Relaxed point defects in CaSi2O5 (P-1)

Each is one defect in a periodic cell, named by the atoms that it adds and removes. Nearby atoms may have rearranged, and its site needn't be the most stable one. Unless it was free, the lattice is the bulk crystal's, which may come from another functional.

One interstitial Al atom (AlCa16O80Si32, charge +2, atomic moments summing to 0.6 μB), loosely relaxed in r2SCAN:
129
Lattice="-6.0627 -4.6685 7.0277 6.9773 -4.6666 7.0018 -4.7489 9.7587 7.0388" pbc="T T T"
O 0.391 -0.458 1.723
O -1.737 0.909 2.579
O -1.691 3.311 2.886
Si -0.646 -0.25 2.973
O -1.319 -1.713 3.265
Si -2.991 -2.35 3.54
O 0.131 0.211 4.3
Ca -1.388 2.023 4.782
O 4.011 -2.852 5.237
O -1.888 4.346 5.186
O -2.515 -2.833 5.259
Ca -0.203 -1.867 5.521
Si -3.895 0.138 5.456
O -2.321 0.263 6.158
O 2.085 -1.372 6.303
O -4.48 -1.328 6.315
O -3.753 5.856 6.337
Si 2.989 -2.727 6.504
Si -3.517 -2.629 6.526
O -4.812 1.013 6.542
O 1.648 0.978 6.505
Si -2.815 4.536 6.526
O -4.101 8.177 6.606
O 2.23 -4.106 6.835
O -4.321 -3.959 6.945
O -3.689 3.233 6.893
Si 1.111 2.539 7.017
Si -5.366 2.58 7.022
Si -6.019 -4.688 7.058
O -0.594 1.931 7.091
O 0.024 -3.177 7.378
Si -1.336 0.552 7.446
O -0.349 -0.696 7.718
O 3.769 -2.438 7.944
O -2.576 -2.257 7.875
O -1.904 4.804 7.856
Ca 1.892 -0.263 8.446
Ca -5.408 -0.147 8.41
Si 5.339 -2.351 8.526
Si -0.381 4.911 8.595
Ca -4.064 6.91 8.569
O 0.816 -5.213 8.713
O 1.469 2.036 8.701
O -5.046 2.107 8.723
Al -0.486 -2.289 8.755
O -2.283 0.675 8.82
Si -3.064 -1.112 9.039
Ca -3.461 -4.275 9.188
Ca 2.868 -4.273 9.234
Ca -2.955 3.051 9.245
O -4.509 -2.122 9.57
O -0.561 3.448 9.594
O -7.117 3.499 9.622
O -1.162 -3.748 9.682
O -4.326 4.919 9.693
O 1.137 -2.129 9.752
O -1.599 -1.311 9.94
Si -0.172 -4.987 10.001
Si -6.056 2.331 9.997
Si 0.506 2.29 9.997
O -0.71 5.81 9.982
O -7.196 5.852 10.011
O -6.767 0.858 10.216
O -0.906 -6.418 10.285
O -0.162 0.805 10.334
Si -1.25 7.377 10.55
O 2.967 -0.517 10.662
Si -1.751 0.321 10.718
O -3.503 -0.382 10.806
O -2.897 6.76 10.836
Si 2.143 -1.871 11.03
O -3.133 -5.47 11.078
O 3.455 -5.452 11.1
O -2.371 1.804 11.123
Si -3.594 5.296 11.069
Si -4.2 -1.866 11.174
O 0.654 -4.605 11.33
O 3.164 -3.098 11.344
O -5.27 2.663 11.341
O 1.287 2.677 11.334
O -3.222 -3.095 11.469
O -2.547 4.114 11.481
Ca -0.828 -2.715 11.829
Ca -0.16 4.565 11.831
Ca -6.705 4.568 11.857
O -5.321 -1.614 12.28
O 1.213 -1.612 12.339
O -1.362 -0.305 12.298
O -4.631 5.485 12.305
Si -3.477 -4.553 12.44
Ca 0.252 -6.567 12.485
Si -9.242 2.673 12.511
Si -2.719 2.709 12.513
Ca -5.65 0.776 12.586
Ca 0.975 0.773 12.603
O -1.957 -4.363 13.124
O -7.679 2.71 13.185
O -1.179 2.773 13.212
O -3.298 1.175 13.312
Si -2.374 -0.131 13.592
O -3.72 3.463 13.588
O -3.225 -1.47 13.883
Si -4.264 5.035 14.013
O -0.113 -2.895 14.166
O -5.998 4.381 14.186
O 0.574 4.386 14.183
O 0.35 -7.771 14.535
Si -1.107 -4.125 14.467
O -5.47 -0.561 14.513
O 0.967 -0.566 14.499
O -0.321 -5.55 14.56
Si -6.819 3.044 14.552
Si -0.294 3.083 14.562
O -5.871 1.738 14.782
O 0.627 1.75 14.766
O -1.517 0.185 14.945
Si 0.047 0.272 15.625
Ca -3.587 2.195 15.563
O -1.979 -3.948 15.824
O -7.8 3.198 15.849
O -1.263 3.242 15.865
Ca -2.525 -1.608 16.314
O -3.926 0.27 16.793
Si -1.446 -4.47 17.524
O -2.427 2.102 17.853
O -2.008 -2.93 18.115
Si -3.128 0.65 18.132
O -2.09 -0.555 18.506
O -4.131 0.871 19.407

One interstitial Ag atom (AgCa16O80Si32, charge +1), relaxed in r2SCAN:
129
Lattice="-6.0627 -4.6685 7.0277 6.9773 -4.6666 7.0018 -4.7489 9.7587 7.0388" pbc="T T T"
O 0.37 -0.452 1.714
O -1.708 0.948 2.582
O -1.95 3.296 2.93
Si -0.655 -0.233 2.968
O -1.346 -1.694 3.23
Si -3.01 -2.312 3.513
Si 3.472 -2.333 3.513
O 0.112 0.146 4.323
Ca -1.293 2.035 4.747
O -2.512 -2.809 5.235
O 3.982 -2.844 5.205
O -2.035 4.304 5.194
Ca -0.153 -1.854 5.466
Si -3.875 0.175 5.461
O -2.344 0.293 6.168
O -4.432 -1.334 6.32
O 2.083 -1.344 6.323
O -3.818 5.873 6.358
Si 3.006 -2.681 6.506
Si -3.483 -2.645 6.539
O 1.702 0.999 6.535
Si -2.931 4.523 6.544
O -4.859 0.975 6.567
O -4.165 8.208 6.592
O -4.32 -3.974 6.92
O 2.156 -4.004 6.866
O -3.756 3.218 6.971
Si -6.032 -4.633 7.052
O -0.564 1.889 7.102
O -0.114 -3.127 7.433
Si -1.403 0.554 7.475
O -0.499 -0.794 7.639
O 3.899 -2.412 7.845
O -1.903 4.817 7.797
O -2.613 -2.333 7.901
Si -1.037 -2.305 8.535
Ca -4.79 -0.35 8.458
Ca 1.72 -0.296 8.511
Si 5.415 -2.279 8.566
Si -0.391 4.941 8.618
Ca -4.096 6.932 8.566
O 0.793 -5.187 8.678
O 1.483 2.107 8.684
O -2.298 0.718 8.839
O -5.157 2.084 8.754
Ca 2.863 -4.16 9.244
Ca -2.899 3.063 9.2
Ca -3.636 -4.141 9.271
O -1.256 -3.753 9.549
O -7.267 3.527 9.522
O -0.564 3.488 9.594
O 1.486 -2.288 9.689
O -4.311 4.907 9.7
O -5.092 -2.209 9.771
Si -0.217 -4.949 9.945
O -1.172 -1.392 9.93
Si -6.308 2.303 9.915
Si 0.505 2.312 9.971
O -0.78 5.841 9.974
O -7.2 5.875 9.981
O -6.943 0.826 10.179
O -0.08 0.792 10.209
O -0.934 -6.387 10.253
Si -1.677 0.147 10.486
Si 4.471 0.197 10.468
O -3.334 -0.574 10.716
O 2.84 -0.391 10.78
O -2.939 6.791 10.844
O -3.134 -5.443 11.098
O 3.426 -5.417 11.09
Si -4.256 -1.889 11.092
Si 2.212 -1.885 11.053
Ag -4.302 1.214 11.093
O -2.159 1.779 11.103
Si -3.597 5.307 11.075
O 0.576 -4.558 11.283
O 1.258 2.697 11.327
O -5.688 2.713 11.361
O -3.235 -3.094 11.458
O 3.276 -3.051 11.462
O -2.541 4.112 11.453
Ca -0.834 -2.697 11.789
Ca -0.117 4.607 11.804
Ca -6.786 4.639 11.858
O -1.311 -0.328 12.237
O 1.213 -1.662 12.334
O -5.256 -1.551 12.343
O -4.637 5.509 12.321
Ca 0.215 -6.457 12.548
Si -3.422 -4.53 12.481
Ca 0.95 0.729 12.523
Si -9.308 2.705 12.512
Si -2.615 2.731 12.517
Ca -6.209 0.742 12.761
O -1.867 -4.45 13.152
O -7.758 2.732 13.241
O -1.116 2.863 13.199
O -3.214 1.227 13.291
Si -2.323 -0.124 13.513
O -3.681 3.496 13.553
O -3.198 -1.42 13.898
Si -4.914 -2.087 14.028
Si 1.519 -2.123 14.034
Si -4.282 5.059 14.022
O -6.001 4.391 14.147
O -0.181 -2.808 14.158
O 0.57 4.459 14.187
O 0.378 -7.726 14.525
Si -1.042 -4.125 14.532
O -5.479 -0.515 14.533
O 0.948 -0.541 14.483
Si -6.866 3.108 14.583
Si -0.263 3.138 14.568
O 0.636 1.79 14.745
O -0.095 -5.436 14.752
O -5.915 1.794 14.814
O -1.528 0.273 14.889
Ca -3.575 2.21 15.515
Si 0.012 0.312 15.575
O -2.067 -3.953 15.796
O -1.266 3.286 15.844
O -7.845 3.275 15.871
Ca -2.583 -1.562 16.279
O -3.985 0.325 16.802
O -2.427 2.127 17.804
O -2.05 -2.883 18.126
Si -3.154 0.702 18.123
O -2.131 -0.515 18.505
O -4.142 0.949 19.4

One interstitial Ag atom (AgCa16O80Si32, charge +3), loosely relaxed in r2SCAN:
129
Lattice="-6.0627 -4.6685 7.0277 6.9773 -4.6666 7.0018 -4.7489 9.7587 7.0388" pbc="T T T"
O 0.353 -0.453 1.7
O -1.721 0.958 2.571
O -1.871 3.32 2.937
Si -0.667 -0.222 2.952
O -1.356 -1.683 3.236
Si -3.009 -2.315 3.499
Si 3.469 -2.33 3.524
O 0.106 0.162 4.306
Ca -1.32 2.027 4.758
O -2.511 -2.821 5.218
O 3.99 -2.833 5.216
O -2.034 4.291 5.201
Si -3.875 0.172 5.439
Ca -0.147 -1.843 5.458
O -2.347 0.283 6.165
O -4.437 -1.347 6.275
O 2.084 -1.337 6.32
O -3.811 5.875 6.348
Si -3.481 -2.65 6.519
Si 3.013 -2.671 6.514
O -4.856 0.973 6.543
O 1.692 1.007 6.522
Si -2.934 4.523 6.547
O -4.143 8.208 6.593
O -4.32 -3.97 6.92
O 2.162 -3.994 6.877
Si -6.033 -4.639 7.039
O -3.755 3.215 6.965
O -0.569 1.898 7.088
O -0.118 -3.108 7.427
Si -1.4 0.559 7.468
O -0.486 -0.779 7.66
O -1.896 4.827 7.793
O 3.89 -2.365 7.864
O -2.623 -2.305 7.889
Ca -4.752 -0.421 8.363
Si -1.044 -2.295 8.52
Ca 1.773 -0.313 8.483
Si 5.424 -2.274 8.561
Si -0.392 4.943 8.645
Ca -4.097 6.937 8.567
O 0.785 -5.158 8.692
O -5.115 2.051 8.745
O 1.469 2.071 8.696
O -2.293 0.728 8.839
Ca -3.627 -4.171 9.241
Ca 2.863 -4.158 9.228
Ca -2.912 3.092 9.173
O -1.266 -3.726 9.545
O -7.228 3.531 9.565
O -0.573 3.49 9.625
O -5.089 -2.251 9.746
O 1.444 -2.275 9.693
O -4.299 4.914 9.707
Si -0.232 -4.925 9.949
O -1.189 -1.374 9.934
Si -6.237 2.335 9.899
Si 0.52 2.335 9.99
O -0.78 5.845 9.995
O -7.175 5.876 9.971
O -0.944 -6.371 10.251
O -6.805 0.849 10.319
O -0.165 0.874 10.314
Si -1.697 0.151 10.471
Si 4.499 0.178 10.499
O -3.364 -0.612 10.643
O 2.862 -0.404 10.743
O -2.932 6.795 10.858
Si 2.205 -1.88 11.046
Ag -4.407 1.001 11.025
O -3.137 -5.439 11.103
O 3.415 -5.422 11.067
Si -4.291 -1.959 11.089
O -2.441 1.747 11.076
Si -3.591 5.312 11.087
O 0.551 -4.542 11.296
O -5.46 2.707 11.311
O 1.313 2.707 11.325
O 3.267 -3.051 11.441
O -3.223 -3.1 11.459
O -2.548 4.102 11.479
Ca -0.834 -2.686 11.805
Ca -0.119 4.619 11.821
Ca -6.762 4.648 11.875
O -1.39 -0.297 12.218
O 1.215 -1.639 12.328
O -5.251 -1.517 12.329
O -4.631 5.509 12.332
Ca 0.212 -6.467 12.531
Si -3.416 -4.533 12.492
Ca 0.943 0.747 12.544
Si -9.292 2.705 12.511
Si -2.681 2.754 12.558
Ca -6.261 0.759 12.854
O -1.87 -4.437 13.177
O -7.721 2.732 13.224
O -1.142 2.789 13.162
O -3.297 1.219 13.284
Si -2.365 -0.113 13.528
O -3.704 3.51 13.596
O -3.219 -1.422 13.915
Si -4.923 -2.091 14.042
Si 1.534 -2.127 14.014
Si -4.286 5.084 14.04
O -0.154 -2.798 14.159
O -6.008 4.406 14.164
O 0.554 4.437 14.152
O 0.361 -7.736 14.509
Si -1.003 -4.122 14.529
O 0.962 -0.553 14.5
Si -0.283 3.12 14.54
O -5.485 -0.523 14.559
Si -6.863 3.116 14.599
O -0.062 -5.434 14.745
O 0.631 1.783 14.73
O -5.913 1.802 14.847
O -1.528 0.262 14.885
Si 0.02 0.319 15.562
Ca -3.598 2.229 15.559
O -1.962 -3.928 15.84
O -1.273 3.275 15.823
O -7.855 3.269 15.876
Ca -2.575 -1.578 16.287
O -3.985 0.311 16.801
O -2.415 2.11 17.782
O -1.997 -2.898 18.13
Si -3.146 0.687 18.12
O -2.114 -0.524 18.498
O -4.132 0.943 19.393

One interstitial Ag atom (AgCa16O80Si32, charge -1), loosely relaxed in r2SCAN:
129
Lattice="-6.0627 -4.6685 7.0277 6.9773 -4.6666 7.0018 -4.7489 9.7587 7.0388" pbc="T T T"
O 0.315 -0.467 1.71
O -1.799 0.918 2.54
O -1.964 3.313 2.94
Si -0.752 -0.275 2.956
O -1.381 -1.762 3.195
O -0.032 0.118 4.328
Ca -1.295 2.068 4.834
O -2.544 -2.874 5.209
O 3.971 -2.879 5.209
O -1.916 4.402 5.195
Si -3.881 0.157 5.436
Ca -0.227 -1.863 5.487
O -2.375 0.278 6.21
O 2.02 -1.381 6.259
O -4.423 -1.348 6.315
O -3.716 5.899 6.408
Si -3.489 -2.675 6.53
Si 2.949 -2.7 6.472
O -4.88 0.987 6.493
Si -2.83 4.537 6.542
O 1.705 0.94 6.578
O -4.159 8.194 6.582
O 2.148 -4.051 6.843
O -4.381 -3.963 6.942
O -3.722 3.236 6.879
O -0.587 1.844 7.186
O -0.082 -3.144 7.453
Si -1.436 0.525 7.539
O -0.505 -0.818 7.645
O 3.8 -2.393 7.841
O -2.553 -2.416 7.86
O -1.925 4.786 7.877
Ca -4.615 -0.119 8.423
Si 5.292 -2.243 8.548
Ca 1.716 -0.283 8.515
Si -0.998 -2.291 8.551
Si -0.387 4.912 8.567
Ca -4.132 6.905 8.554
O 0.793 -5.237 8.662
O -5.128 2.098 8.662
O 1.519 2.109 8.719
O -2.373 0.626 8.882
Ca -3.359 -4.322 9.212
Ca 2.821 -4.195 9.236
Ag -5.338 -2.567 9.258
Ca -3.001 2.992 9.26
O -7.152 3.531 9.539
O -1.167 -3.733 9.596
O -0.59 3.48 9.581
O 1.501 -2.287 9.661
O -4.399 4.935 9.697
O -1.19 -1.364 9.936
Si -6.152 2.292 9.93
O -7.289 5.852 9.925
Si -0.161 -4.968 9.96
Si 0.496 2.334 9.963
O -0.696 5.833 9.955
O -0.108 0.826 10.138
O -7.052 0.981 10.162
O -0.935 -6.37 10.279
Si 4.485 0.253 10.49
Si -1.258 7.368 10.535
O -4.782 -0.123 10.556
Si -1.643 0.192 10.649
O 2.862 -0.412 10.82
O -2.913 6.732 10.794
Si 2.217 -1.908 11.04
O -3.147 -5.515 11.074
O 3.449 -5.443 11.078
Si -4.245 -1.615 11.106
O -2.35 1.731 11.071
Si -3.633 5.286 11.053
O 0.664 -4.59 11.276
O -5.369 2.68 11.27
O -3.364 -3.165 11.383
O 3.286 -3.078 11.427
O 1.174 2.726 11.355
O -2.607 4.079 11.42
O -2.82 -0.808 11.596
Ca -6.705 4.559 11.739
Ca -0.969 -2.627 11.806
Ca -0.209 4.561 11.797
O 1.19 -1.7 12.287
O -4.647 5.531 12.317
Si -3.466 -4.516 12.424
O -5.263 -1.698 12.429
O -0.955 -0.015 12.355
Ca 0.222 -6.467 12.53
Ca -5.648 0.694 12.462
Ca 1.149 0.728 12.492
Si -2.753 2.642 12.452
Si -9.275 2.717 12.502
O -1.9 -4.461 13.111
O -7.711 2.767 13.143
O -1.252 2.868 13.182
Si -2.34 -0.195 13.301
O -3.295 1.171 13.253
O -3.766 3.465 13.518
Si -4.867 -2.124 14.049
Si 1.511 -2.112 13.98
O -3.149 -1.483 13.96
Si -4.3 5.03 14.012
Si 2.206 5.071 14.031
O -0.206 -2.82 14.125
O 0.531 4.402 14.14
O -6.032 4.402 14.162
O 0.964 -0.545 14.437
O 0.271 -7.765 14.499
Si -1.084 -4.123 14.504
O -5.463 -0.553 14.525
Si -6.837 3.042 14.505
Si -0.342 3.091 14.508
O -0.166 -5.461 14.709
O -5.893 1.747 14.739
O 0.596 1.775 14.697
O -1.568 0.214 14.824
Ca -3.537 2.104 15.43
Si -0.036 0.278 15.504
O -2.108 -3.983 15.772
O -7.821 3.181 15.809
O -1.305 3.272 15.819
Ca -2.499 -1.551 16.212
O -3.949 0.282 16.782
Si -0.822 2.736 17.525
O -2.479 2.141 17.814
O -2.194 -2.871 18.118
Si -3.162 0.684 18.112
O -2.103 -0.488 18.518
O -4.174 0.916 19.382

One interstitial Ag atom (AgCa16O80Si32, charge -3), loosely relaxed in r2SCAN:
129
Lattice="-6.0627 -4.6685 7.0277 6.9773 -4.6666 7.0018 -4.7489 9.7587 7.0388" pbc="T T T"
O 0.272 -0.481 1.684
Si -0.803 -0.252 2.923
O -1.371 -1.791 3.203
O -0.085 0.097 4.32
Ca -1.278 2.096 4.761
O -2.56 -2.896 5.204
O 3.938 -2.906 5.191
O -1.917 4.399 5.225
Ca -0.225 -1.857 5.477
Si -3.879 0.137 5.459
O -2.368 0.251 6.208
O -4.429 -1.365 6.322
O 2.03 -1.405 6.277
O -3.701 5.899 6.437
Si -3.502 -2.692 6.532
Si 2.994 -2.706 6.521
O -4.878 0.959 6.529
O 1.722 0.919 6.603
Si -2.831 4.526 6.565
O -4.148 8.197 6.569
O 2.164 -4.064 6.863
O -4.396 -3.969 6.94
O -3.722 3.225 6.901
O -0.577 1.842 7.155
O -0.055 -3.147 7.462
Si -1.424 0.524 7.523
O -0.494 -0.821 7.643
O -2.525 -2.433 7.82
O 3.85 -2.367 7.845
O -1.922 4.768 7.898
Si -1.003 -2.299 8.542
Ca 1.75 -0.308 8.524
Ca -4.661 -0.196 8.474
Si -0.382 4.905 8.571
Ca -4.155 6.937 8.563
O 0.768 -5.266 8.663
Si 5.417 -2.342 8.659
O -5.134 2.068 8.683
O 1.528 2.115 8.709
O -2.345 0.625 8.875
Ca -3.463 -4.216 9.295
Ca 2.765 -4.187 9.257
Ca -3.006 2.951 9.252
O 4.956 -3.957 9.462
Ag -5.463 -2.485 9.511
O -1.194 -3.752 9.568
O -7.144 3.494 9.555
O -0.576 3.474 9.586
O 1.52 -2.267 9.694
O -4.417 4.917 9.693
O -1.151 -1.377 9.939
O -7.267 5.827 9.932
Si -0.197 -4.985 9.954
O 4.724 -1.36 9.971
Si -6.158 2.238 9.955
Si 0.514 2.329 9.957
O -0.699 5.827 9.951
O -0.087 0.822 10.124
O -7.066 0.923 10.175
O -0.95 -6.389 10.283
Si 4.432 0.227 10.501
Si -1.275 7.367 10.535
O -4.687 -0.007 10.628
Si -1.602 0.192 10.65
O -2.93 6.721 10.751
O 2.762 -0.335 10.934
Si -3.637 5.279 11.038
O -3.167 -5.533 11.086
O 3.413 -5.47 11.094
Si 2.232 -1.893 11.075
Si -4.111 -1.559 11.069
O -2.325 1.728 11.07
O 0.624 -4.584 11.262
O -5.393 2.671 11.293
O 1.19 2.715 11.35
O -2.616 4.068 11.407
O -3.243 -3.192 11.496
O 3.27 -3.089 11.472
O -2.721 -0.796 11.64
Ca -6.702 4.552 11.747
Ca -0.949 -2.678 11.812
Ca -0.212 4.551 11.807
O 1.183 -1.735 12.319
O -4.632 5.531 12.314
O -5.18 -1.685 12.409
O -0.91 0.034 12.379
Si -2.75 2.627 12.45
Si -3.42 -4.542 12.466
Ca -5.65 0.673 12.476
Ca 1.181 0.719 12.51
Si -9.263 2.722 12.509
Ca 0.16 -6.469 12.58
O -1.862 -4.548 13.151
O -7.704 2.774 13.15
O -1.262 2.841 13.181
Si -2.302 -0.192 13.314
O -3.28 1.165 13.263
O -3.756 3.459 13.514
Si -4.838 -2.127 14.024
Si 1.494 -2.149 14.002
O -3.131 -1.473 13.974
Si -4.284 5.029 14.01
Si 2.172 5.086 14.003
O -0.226 -2.82 14.142
O 0.54 4.313 14.068
O -6.011 4.397 14.136
O 0.12 -7.86 14.316
Si -1.061 -4.159 14.543
O -5.465 -0.555 14.518
O 0.975 -0.57 14.46
Si -6.837 3.061 14.515
Si -0.345 3.057 14.503
O -0.103 -5.433 14.747
O 0.597 1.742 14.704
O -5.9 1.752 14.743
O -1.554 0.202 14.844
Ca -3.523 2.105 15.432
Si -0.021 0.251 15.521
O -2.122 -3.948 15.779
O -7.819 3.214 15.813
O -1.303 3.241 15.813
Ca -2.475 -1.578 16.2
O -3.921 0.252 16.727
Si -0.807 2.73 17.522
O -2.465 2.113 17.766
O -2.176 -2.87 18.134
Si -3.149 0.661 18.067
O -2.085 -0.5 18.495
O -4.172 0.866 19.303

One interstitial Ag atom (AgCa16O80Si32, charge -2, atomic moments summing to 0.6 μB), loosely relaxed in r2SCAN:
129
Lattice="-6.0627 -4.6685 7.0277 6.9773 -4.6666 7.0018 -4.7489 9.7587 7.0388" pbc="T T T"
O 0.295 -0.473 1.704
O -1.9 0.813 2.524
Si -0.779 -0.29 2.946
O -1.378 -1.795 3.205
O -0.052 0.1 4.321
Ca -1.277 2.083 4.785
O -2.555 -2.893 5.204
O 3.964 -2.895 5.204
O -1.921 4.399 5.214
Ca -0.222 -1.865 5.49
Si -3.879 0.143 5.45
O -2.367 0.258 6.206
O -4.422 -1.362 6.324
O 2.034 -1.401 6.276
O -3.708 5.897 6.427
Si -3.493 -2.69 6.533
Si 2.987 -2.707 6.507
O -4.877 0.967 6.518
O 1.709 0.923 6.593
Si -2.832 4.528 6.558
O -4.155 8.19 6.582
O 2.167 -4.061 6.858
O -4.383 -3.975 6.943
O -3.728 3.229 6.895
O -0.585 1.837 7.172
O -0.058 -3.148 7.463
Si -1.433 0.518 7.532
O -0.497 -0.823 7.647
O -2.526 -2.435 7.833
O 3.852 -2.389 7.847
O -1.928 4.772 7.895
Si -0.996 -2.301 8.548
Ca 1.727 -0.298 8.526
Ca -4.65 -0.162 8.453
Si 5.379 -2.273 8.62
Si -0.387 4.904 8.572
Ca -4.14 6.912 8.562
O 0.792 -5.252 8.67
O -5.135 2.077 8.678
O 1.519 2.106 8.717
O -2.364 0.617 8.879
Ca -3.397 -4.284 9.247
Ca 2.815 -4.19 9.246
Ca -3.01 2.967 9.262
Ag -5.393 -2.532 9.369
O -7.155 3.507 9.547
O -1.174 -3.747 9.587
O -0.588 3.47 9.586
O 1.52 -2.281 9.679
O -4.412 4.924 9.704
O -1.171 -1.377 9.939
Si -6.162 2.261 9.945
O -7.288 5.831 9.928
Si -0.17 -4.98 9.963
O 4.834 -1.353 9.966
Si 0.501 2.326 9.963
O -0.692 5.825 9.958
O -0.103 0.819 10.131
O -7.063 0.944 10.164
O -0.937 -6.383 10.281
Si 4.45 0.242 10.501
Si -1.26 7.362 10.539
O -4.733 -0.078 10.597
Si -1.627 0.184 10.651
O -2.915 6.72 10.775
O 2.799 -0.37 10.89
O -3.15 -5.528 11.084
O 3.431 -5.462 11.088
Si 2.221 -1.906 11.065
Si -4.19 -1.607 11.09
O -2.345 1.72 11.072
Si -3.633 5.279 11.051
O 0.64 -4.59 11.283
O -5.387 2.663 11.285
O -3.324 -3.186 11.433
O 1.176 2.712 11.356
O -2.611 4.067 11.416
O 3.278 -3.085 11.456
O -2.776 -0.819 11.618
Ca -6.699 4.55 11.742
Ca -0.964 -2.659 11.81
Ca -0.21 4.551 11.805
O 1.179 -1.728 12.307
O -4.634 5.528 12.323
Si -3.45 -4.537 12.448
O -5.228 -1.702 12.422
O -0.934 0.007 12.366
Ca -5.652 0.674 12.475
Ca 1.169 0.715 12.501
Si -2.752 2.628 12.453
Si -9.268 2.717 12.511
Ca 0.197 -6.476 12.559
O -1.888 -4.497 13.132
O -7.707 2.771 13.152
O -1.255 2.846 13.182
Si -2.326 -0.203 13.303
O -3.291 1.16 13.258
O -3.757 3.458 13.521
Si -4.861 -2.133 14.042
Si 1.502 -2.137 13.995
O -3.145 -1.485 13.968
Si -4.283 5.025 14.018
Si 2.192 5.075 14.019
O -0.218 -2.824 14.139
O 0.533 4.357 14.11
O -6.015 4.395 14.157
O 0.215 -7.818 14.408
O 0.967 -0.563 14.45
Si -1.08 -4.14 14.528
O -5.469 -0.562 14.525
Si -6.833 3.046 14.514
Si -0.343 3.069 14.506
O -0.139 -5.445 14.736
O -5.896 1.743 14.745
O 0.596 1.754 14.702
O -1.562 0.198 14.828
Ca -3.531 2.098 15.432
Si -0.031 0.259 15.513
O -2.127 -3.966 15.777
O -7.816 3.191 15.816
O -1.303 3.253 15.817
Ca -2.492 -1.569 16.207
O -3.934 0.258 16.755
Si -0.822 2.724 17.526
O -2.479 2.122 17.79
O -2.187 -2.87 18.129
Si -3.157 0.666 18.091
O -2.093 -0.497 18.512
O -4.174 0.885 19.344

One interstitial Ag atom (AgCa16O80Si32, atomic moments summing to 0.7 μB), loosely relaxed in r2SCAN:
129
Lattice="-6.0627 -4.6685 7.0277 6.9773 -4.6666 7.0018 -4.7489 9.7587 7.0388" pbc="T T T"
O 0.358 -0.447 1.718
O -1.711 0.959 2.592
O -1.947 3.309 2.932
Si -0.664 -0.227 2.977
O -1.358 -1.685 3.241
Si -3.023 -2.304 3.522
O 0.105 0.147 4.33
Ca -1.281 2.06 4.762
O 3.965 -2.864 5.208
O -2.524 -2.781 5.25
O -1.99 4.356 5.189
Ca -0.162 -1.866 5.466
Si -3.878 0.185 5.474
O -2.35 0.304 6.18
O 2.065 -1.368 6.33
O -4.439 -1.318 6.344
O -3.813 5.886 6.364
Si 2.993 -2.701 6.512
Si -2.905 4.546 6.53
Si -3.492 -2.628 6.56
O -4.878 0.991 6.552
O 1.71 0.982 6.559
O -4.19 8.218 6.592
O -4.333 -3.961 6.923
O 2.154 -4.03 6.869
O -3.75 3.243 6.924
Si -6.05 -4.626 7.054
O -0.558 1.876 7.12
O -0.099 -3.143 7.437
Si -1.399 0.539 7.484
O -0.497 -0.813 7.611
O 3.892 -2.429 7.845
O -1.914 4.821 7.813
O -2.598 -2.348 7.911
Si -1.022 -2.32 8.531
Ca -4.897 -0.286 8.476
Ca 1.698 -0.285 8.528
Si 5.399 -2.272 8.569
Si -0.394 4.939 8.598
Ca -4.098 6.928 8.559
O 0.787 -5.21 8.681
O 1.507 2.136 8.691
O -5.183 2.153 8.683
O -2.274 0.674 8.863
Ca 2.858 -4.168 9.25
Ca -2.911 3.043 9.171
Ca -3.639 -4.146 9.281
O -1.261 -3.768 9.545
O -7.22 3.539 9.517
O -0.569 3.486 9.577
O 1.546 -2.294 9.67
O -4.344 4.9 9.685
O -5.023 -2.176 9.767
Si -0.223 -4.963 9.945
O -1.057 -1.405 9.923
Si -6.228 2.319 9.979
Si 0.51 2.326 9.965
O -0.77 5.833 9.969
O -7.218 5.893 9.986
O -7.01 0.884 10.114
O -0.031 0.785 10.184
O -0.944 -6.393 10.273
Si -1.617 0.119 10.514
Si 4.469 0.228 10.463
Si -1.288 7.405 10.549
O 2.851 -0.386 10.804
O -2.95 6.76 10.827
O -3.137 -0.699 10.876
Ag -4.227 1.168 10.88
O -3.162 -5.481 11.102
O 3.412 -5.41 11.101
Si -4.206 -1.892 11.11
Si 2.232 -1.887 11.051
O -2.088 1.758 11.115
Si -3.626 5.283 11.062
O 0.571 -4.558 11.278
O 1.227 2.722 11.337
O -2.57 4.086 11.431
O -3.252 -3.162 11.462
O 3.295 -3.047 11.471
O -5.796 2.797 11.47
Ca -0.857 -2.706 11.796
Ca -0.155 4.595 11.808
Ca -6.841 4.677 11.882
O 1.205 -1.669 12.306
O -1.203 -0.303 12.286
O -4.645 5.503 12.321
O -5.233 -1.589 12.351
Ca 0.201 -6.448 12.55
Si -3.438 -4.559 12.487
Ca 0.979 0.737 12.511
Si -9.319 2.716 12.518
Si -2.64 2.697 12.496
Ca -6.082 0.772 12.693
O -1.879 -4.489 13.145
O -1.151 2.879 13.219
O -3.221 1.2 13.263
O -7.793 2.751 13.263
Si -2.294 -0.126 13.501
O -3.696 3.477 13.546
O -3.165 -1.43 13.885
Si -4.896 -2.091 14.031
Si 1.497 -2.095 14.009
Si -4.289 5.035 14.018
O -0.217 -2.808 14.121
O -6.009 4.391 14.161
O 0.549 4.471 14.196
O 0.925 -0.512 14.438
O 0.371 -7.718 14.534
Si -1.071 -4.117 14.528
O -5.473 -0.517 14.52
Si -6.873 3.1 14.579
Si -0.282 3.143 14.572
O -0.126 -5.435 14.743
O -5.915 1.792 14.805
O 0.632 1.807 14.756
O -1.54 0.292 14.905
Ca -3.557 2.185 15.491
Si 0.014 0.31 15.581
O -2.115 -3.963 15.778
O -7.844 3.266 15.876
O -1.278 3.294 15.856
Ca -2.534 -1.552 16.268
O -3.983 0.325 16.795
O -2.444 2.138 17.82
O -2.096 -2.866 18.127
Si -3.174 0.71 18.125
O -2.15 -0.502 18.512
O -4.167 0.956 19.4
